Relaxed structures: P63/mmc GaSe(0001) on Pm-3m SrTiO3(100)

6 cells of GaSe(0001) on 5 of SrTiO3(100), with [11-20] along [010]; the film is strained by +3.9% and −0.1% in the plane and −0.8% along its normal. The learned potential PET-MAD placed the film on the substrate, for up to three pairs of terminations. DFT then relaxed up to 6 Å on each side of the interface, with the rest of the substrate held and the rest of the film rigid, and the same atoms of each slab alone.

The interface (36 Ga, 75 O, 36 Se, 25 Sr and 25 Ti atoms), relaxed in r2SCAN+rVV10:
197
Lattice="3.902 0 0 0 19.5099 0 0 0 56" pbc="T T F"
O 1.989 0.034 7.399
O 0.046 1.979 7.405
O 1.989 3.936 7.399
O 0.046 5.881 7.405
O 1.989 7.838 7.399
O 0.046 9.783 7.405
O 1.989 11.74 7.399
O 0.046 13.685 7.405
O 1.989 15.642 7.399
O 0.046 17.587 7.405
Ti 1.89 1.905 7.493
Ti 1.89 5.807 7.493
Ti 1.89 9.709 7.493
Ti 1.89 13.611 7.493
Ti 1.89 17.513 7.493
Sr 3.867 3.886 9.233
Sr 3.867 7.788 9.233
Sr 3.867 11.69 9.233
Sr 3.867 15.592 9.233
Sr 3.867 19.494 9.233
O 1.97 1.957 9.333
O 1.97 5.859 9.333
O 1.97 9.761 9.333
O 1.97 13.663 9.333
O 1.97 17.565 9.333
O 1.979 0 11.284
Ti 1.908 1.948 11.301
O 0.022 1.952 11.284
O 1.979 3.902 11.284
Ti 1.908 5.85 11.301
O 0.022 5.854 11.284
O 1.979 7.804 11.284
O 0.022 9.755 11.284
Ti 1.908 9.752 11.301
O 1.979 11.706 11.284
O 0.022 13.657 11.284
Ti 1.908 13.654 11.301
O 1.979 15.608 11.284
O 0.022 17.559 11.284
Ti 1.908 17.556 11.301
Sr 0 0 13.223
O 1.951 1.951 13.223
Sr 0 3.902 13.223
O 1.951 5.853 13.223
Sr 0 7.804 13.223
O 1.951 9.755 13.223
Sr 0 11.706 13.223
O 1.951 13.657 13.223
Sr 0 15.608 13.223
O 1.951 17.559 13.223
O 1.951 0 15.174
O 0 1.951 15.174
Ti 1.951 1.951 15.174
O 1.951 3.902 15.174
O 0 5.853 15.174
Ti 1.951 5.853 15.174
O 1.951 7.804 15.174
O 0 9.755 15.174
Ti 1.951 9.755 15.174
O 1.951 11.706 15.174
O 0 13.657 15.174
Ti 1.951 13.657 15.174
O 1.951 15.608 15.174
O 0 17.559 15.174
Ti 1.951 17.559 15.174
Sr 0 0 17.125
O 1.951 1.951 17.125
Sr 0 3.902 17.125
O 1.951 5.853 17.125
Sr 0 7.804 17.125
O 1.951 9.755 17.125
Sr 0 11.706 17.125
O 1.951 13.657 17.125
Sr 0 15.608 17.125
O 1.951 17.559 17.125
O 1.951 0 19.076
O 0 1.951 19.076
Ti 1.951 1.951 19.076
O 1.951 3.902 19.076
O 0 5.853 19.076
Ti 1.951 5.853 19.076
O 1.951 7.804 19.076
O 0 9.755 19.076
Ti 1.951 9.755 19.076
O 1.951 11.706 19.076
O 0 13.657 19.076
Ti 1.951 13.657 19.076
O 1.951 15.608 19.076
O 0 17.559 19.076
Ti 1.951 17.559 19.076
Sr 3.901 -0.001 20.982
O 1.942 1.951 21.016
Sr 3.901 3.903 20.982
O 1.959 5.851 21.014
Sr 3.901 7.806 20.98
O 1.949 9.754 21.012
Sr 3.9 11.706 20.979
O 1.95 13.658 21.011
Sr 3.901 15.605 20.98
O 1.959 17.561 21.014
O 1.951 -0.001 22.983
Ti 1.948 1.95 23.024
O 3.89 1.951 22.978
O 1.951 3.903 22.983
O 0.01 5.851 22.977
Ti 1.949 5.855 23.023
O 1.954 7.805 22.971
Ti 1.948 9.756 23.022
O 3.899 9.754 22.975
O 1.949 11.706 22.965
Ti 1.947 13.655 23.022
O 3.9 13.658 22.975
O 1.954 15.607 22.971
O 0.01 17.561 22.977
Ti 1.949 17.555 23.023
Sr 3.9 3.903 24.732
Sr 3.895 7.806 24.726
Sr 0 11.704 24.723
Sr 3.895 15.604 24.726
Sr 3.901 19.508 24.732
O 1.911 1.952 24.926
O 1.985 5.87 24.925
O 1.941 9.765 24.923
O 1.943 13.648 24.923
O 1.984 17.543 24.925
Se 2.951 1.97 27.997
Se 0.966 5.193 27.992
Se 2.935 8.447 27.995
Se 0.978 11.722 27.998
Se 2.934 14.998 27.997
Se 0.966 18.253 27.996
Ga 0.986 3.01 29.142
Ga 2.928 6.248 29.125
Ga 0.975 9.521 29.116
Ga 2.938 12.801 29.118
Ga 0.972 16.067 29.129
Ga 2.932 19.3 29.143
Ga 0.985 3.026 31.568
Ga 2.925 6.274 31.56
Ga 0.983 9.529 31.558
Ga 2.927 12.787 31.56
Ga 0.983 16.043 31.564
Ga 2.925 19.291 31.569
Se 2.93 1.969 32.684
Se 0.979 5.22 32.684
Se 2.93 8.472 32.684
Se 0.979 11.724 32.684
Se 2.93 14.975 32.684
Se 0.979 18.227 32.684
Se 0.983 3.018 35.934
Se 2.934 6.27 35.934
Se 0.983 9.521 35.934
Se 2.934 12.773 35.934
Se 0.983 16.025 35.934
Se 2.934 19.276 35.934
Ga 2.934 1.957 37.066
Ga 0.984 5.209 37.066
Ga 2.934 8.46 37.066
Ga 0.984 11.712 37.066
Ga 2.934 14.964 37.066
Ga 0.984 18.215 37.066
Ga 2.932 1.962 39.503
Ga 0.981 5.213 39.503
Ga 2.932 8.465 39.503
Ga 0.981 11.716 39.503
Ga 2.932 14.968 39.503
Ga 0.981 18.22 39.503
Se 0.982 3.022 40.633
Se 2.933 6.274 40.633
Se 0.982 9.525 40.633
Se 2.933 12.777 40.633
Se 0.982 16.029 40.633
Se 2.933 19.28 40.633
Se 2.931 1.971 43.885
Se 0.98 5.223 43.885
Se 2.931 8.475 43.885
Se 0.98 11.726 43.885
Se 2.931 14.978 43.885
Se 0.98 18.23 43.885
Ga 0.98 3.032 45.014
Ga 2.931 6.283 45.014
Ga 0.98 9.535 45.014
Ga 2.931 12.787 45.014
Ga 0.98 16.038 45.014
Ga 2.931 19.29 45.014
Ga 0.982 3.032 47.457
Ga 2.933 6.284 47.457
Ga 0.982 9.535 47.457
Ga 2.933 12.787 47.457
Ga 0.982 16.039 47.457
Ga 2.933 19.29 47.457
Se 2.934 1.971 48.589
Se 0.983 5.222 48.589
Se 2.934 8.474 48.589
Se 0.983 11.726 48.589
Se 2.934 14.977 48.589
Se 0.983 18.229 48.589

The strained slab of P63/mmc GaSe(0001) alone (36 Ga and 36 Se atoms), relaxed in r2SCAN+rVV10:
72
Lattice="3.902 0 0 0 19.5099 0 0 0 34.56" pbc="T T F"
Se 2.931 1.968 6.976
Se 0.98 5.22 6.976
Se 2.931 8.472 6.976
Se 0.98 11.723 6.976
Se 2.931 14.975 6.976
Se 0.98 18.227 6.976
Ga 0.979 3.03 8.108
Ga 2.93 6.282 8.108
Ga 0.979 9.533 8.108
Ga 2.93 12.785 8.108
Ga 0.979 16.037 8.108
Ga 2.93 19.288 8.108
Ga 0.977 3.029 10.55
Ga 2.928 6.281 10.55
Ga 0.977 9.533 10.55
Ga 2.928 12.784 10.55
Ga 0.977 16.036 10.55
Ga 2.928 19.288 10.55
Se 2.929 1.97 11.68
Se 0.978 5.221 11.68
Se 2.929 8.473 11.68
Se 0.978 11.724 11.68
Se 2.929 14.976 11.68
Se 0.978 18.228 11.68
Se 0.982 3.019 14.929
Se 2.933 6.27 14.929
Se 0.982 9.522 14.929
Se 2.933 12.774 14.929
Se 0.982 16.025 14.929
Se 2.933 19.277 14.929
Ga 2.933 1.958 16.061
Ga 0.982 5.21 16.061
Ga 2.933 8.461 16.061
Ga 0.982 11.713 16.061
Ga 2.933 14.964 16.061
Ga 0.982 18.216 16.061
Ga 2.931 1.962 18.499
Ga 0.98 5.214 18.499
Ga 2.931 8.466 18.499
Ga 0.98 11.717 18.499
Ga 2.931 14.969 18.499
Ga 0.98 18.221 18.499
Se 0.98 3.023 19.629
Se 2.931 6.275 19.629
Se 0.98 9.526 19.629
Se 2.931 12.778 19.629
Se 0.98 16.029 19.629
Se 2.931 19.281 19.629
Se 2.93 1.972 22.881
Se 0.979 5.224 22.881
Se 2.93 8.476 22.881
Se 0.979 11.727 22.881
Se 2.93 14.979 22.881
Se 0.979 18.23 22.881
Ga 0.979 3.033 24.01
Ga 2.93 6.284 24.01
Ga 0.979 9.536 24.01
Ga 2.93 12.787 24.01
Ga 0.979 16.039 24.01
Ga 2.93 19.291 24.01
Ga 0.98 3.033 26.453
Ga 2.931 6.284 26.453
Ga 0.98 9.536 26.453
Ga 2.931 12.788 26.453
Ga 0.98 16.039 26.453
Ga 2.931 19.291 26.453
Se 2.932 1.971 27.584
Se 0.981 5.223 27.584
Se 2.932 8.475 27.584
Se 0.981 11.726 27.584
Se 2.932 14.978 27.584
Se 0.981 18.23 27.584

The interface (36 Ga, 75 O, 36 Se, 25 Sr and 25 Ti atoms), relaxed in r2SCAN+rVV10:
197
Lattice="3.902 0 0 0 19.5099 0 0 0 56" pbc="T T F"
O 1.948 1.948 7.398
O 1.948 5.85 7.398
O 1.948 9.752 7.398
O 1.948 13.654 7.398
O 1.948 17.556 7.398
Sr 0.004 0.002 7.607
Sr 0.004 3.904 7.607
Sr 0.004 7.806 7.607
Sr 0.004 11.708 7.607
Sr 0.004 15.61 7.607
O 3.901 1.949 9.344
Ti 1.952 1.952 9.299
O 1.95 3.9 9.343
Ti 1.952 5.854 9.299
O 3.901 5.851 9.344
O 1.95 7.802 9.343
Ti 1.952 9.756 9.299
O 3.901 9.753 9.344
O 1.95 11.704 9.343
Ti 1.952 13.658 9.299
O 3.901 13.655 9.344
O 1.95 15.606 9.343
Ti 1.952 17.56 9.299
O 3.901 17.557 9.344
O 1.95 19.508 9.343
O 1.95 1.949 11.31
O 1.95 5.851 11.31
O 1.95 9.753 11.31
O 1.95 13.655 11.31
O 1.95 17.557 11.31
Sr 0.002 0.001 11.352
Sr 0.002 3.903 11.352
Sr 0.002 7.805 11.352
Sr 0.002 11.707 11.352
Sr 0.002 15.609 11.352
O 1.951 0 13.245
O 0 1.951 13.245
Ti 1.951 1.951 13.245
O 1.951 3.902 13.245
O 0 5.853 13.245
Ti 1.951 5.853 13.245
O 1.951 7.804 13.245
O 0 9.755 13.245
Ti 1.951 9.755 13.245
O 1.951 11.706 13.245
O 0 13.657 13.245
Ti 1.951 13.657 13.245
O 1.951 15.608 13.245
O 0 17.559 13.245
Ti 1.951 17.559 13.245
Sr 0 0 15.196
O 1.951 1.951 15.196
Sr 0 3.902 15.196
O 1.951 5.853 15.196
Sr 0 7.804 15.196
O 1.951 9.755 15.196
Sr 0 11.706 15.196
O 1.951 13.657 15.196
Sr 0 15.608 15.196
O 1.951 17.559 15.196
O 1.951 0 17.147
O 0 1.951 17.147
Ti 1.951 1.951 17.147
O 1.951 3.902 17.147
O 0 5.853 17.147
Ti 1.951 5.853 17.147
O 1.951 7.804 17.147
O 0 9.755 17.147
Ti 1.951 9.755 17.147
O 1.951 11.706 17.147
O 0 13.657 17.147
Ti 1.951 13.657 17.147
O 1.951 15.608 17.147
O 0 17.559 17.147
Ti 1.951 17.559 17.147
Sr 0 0 19.098
O 1.951 1.951 19.098
Sr 0 3.902 19.098
O 1.951 5.853 19.098
Sr 0 7.804 19.098
O 1.951 9.755 19.098
Sr 0 11.706 19.098
O 1.951 13.657 19.098
Sr 0 15.608 19.098
O 1.951 17.559 19.098
Ti 1.918 1.94 21.021
O 0.015 1.957 21.031
O 1.971 3.914 21.02
Ti 1.917 5.832 21.037
O 1.971 7.807 21.037
Ti 1.915 9.73 21.018
O 0.016 9.765 21.018
O 1.97 11.721 21.043
Ti 1.919 13.638 21.034
O 1.971 15.613 21.024
Ti 1.92 17.531 21.023
O 0.015 17.568 21.034
O 1.969 0.009 21.066
O 0.016 5.86 21.052
O 0.016 13.668 21.051
O 1.966 2.033 22.983
O 1.97 5.851 23.021
O 1.972 9.763 22.961
O 1.969 13.686 23.02
O 1.968 17.515 22.991
Sr 3.875 3.905 23.111
Sr 3.873 7.769 23.099
Sr 3.873 11.694 23.075
Sr 3.877 15.568 23.117
Sr 3.882 19.487 23.074
O 1.983 0.043 24.808
Ti 1.897 1.901 24.811
Ti 1.887 9.708 24.796
O 0.038 9.788 24.81
Ti 1.899 17.504 24.826
O 0.039 1.966 24.893
Ti 1.887 5.804 24.892
O 0.047 5.89 24.949
O 1.986 7.858 24.918
O 1.987 11.726 24.904
Ti 1.888 13.588 24.882
O 0.042 17.608 24.915
O 1.989 3.944 24.976
O 0.048 13.677 24.955
O 1.99 15.649 24.965
Se 0.092 3.187 27.998
Se 2.042 6.409 27.972
Se 0.098 9.703 28.005
Se 2.041 12.995 28.001
Se 0.09 16.22 27.988
Se 2.044 19.453 28.03
Ga 0.093 1.008 29.139
Ga 2.042 4.225 29.13
Ga 0.094 7.49 29.09
Ga 2.045 10.782 29.122
Ga 0.091 14.057 29.124
Ga 2.041 17.252 29.141
Ga 0.091 7.499 31.545
Ga 0.092 1.004 31.564
Ga 2.043 4.253 31.562
Ga 2.044 10.77 31.563
Ga 0.091 14.015 31.558
Ga 2.043 17.264 31.567
Se 0.092 3.197 32.685
Se 2.043 6.449 32.685
Se 0.092 9.7 32.685
Se 2.043 12.952 32.685
Se 0.092 16.203 32.685
Se 2.043 19.455 32.685
Se 0.096 0.995 35.934
Se 2.047 4.246 35.934
Se 0.096 7.498 35.934
Se 2.047 10.749 35.934
Se 0.096 14.001 35.934
Se 2.047 17.253 35.934
Ga 0.096 3.185 37.067
Ga 2.047 6.437 37.067
Ga 0.096 9.689 37.067
Ga 2.047 12.94 37.067
Ga 0.096 16.192 37.067
Ga 2.047 19.444 37.067
Ga 0.093 3.19 39.504
Ga 2.044 6.441 39.504
Ga 0.093 9.693 39.504
Ga 2.044 12.945 39.504
Ga 0.093 16.196 39.504
Ga 2.044 19.448 39.504
Se 0.094 0.999 40.634
Se 2.045 4.25 40.634
Se 0.094 7.502 40.634
Se 2.045 10.754 40.634
Se 0.094 14.005 40.634
Se 2.045 17.257 40.634
Se 0.093 3.2 43.886
Se 2.044 6.451 43.886
Se 0.093 9.703 43.886
Se 2.044 12.955 43.886
Se 0.093 16.206 43.886
Se 2.044 19.458 43.886
Ga 0.093 1.008 45.015
Ga 2.044 4.26 45.015
Ga 0.093 7.512 45.015
Ga 2.044 10.763 45.015
Ga 0.093 14.015 45.015
Ga 2.044 17.267 45.015
Ga 0.094 1.009 47.458
Ga 2.045 4.26 47.458
Ga 0.094 7.512 47.458
Ga 2.045 10.764 47.458
Ga 0.094 14.015 47.458
Ga 2.045 17.267 47.458
Se 0.095 3.199 48.59
Se 2.046 6.451 48.59
Se 0.095 9.702 48.59
Se 2.046 12.954 48.59
Se 0.095 16.206 48.59
Se 2.046 19.457 48.59
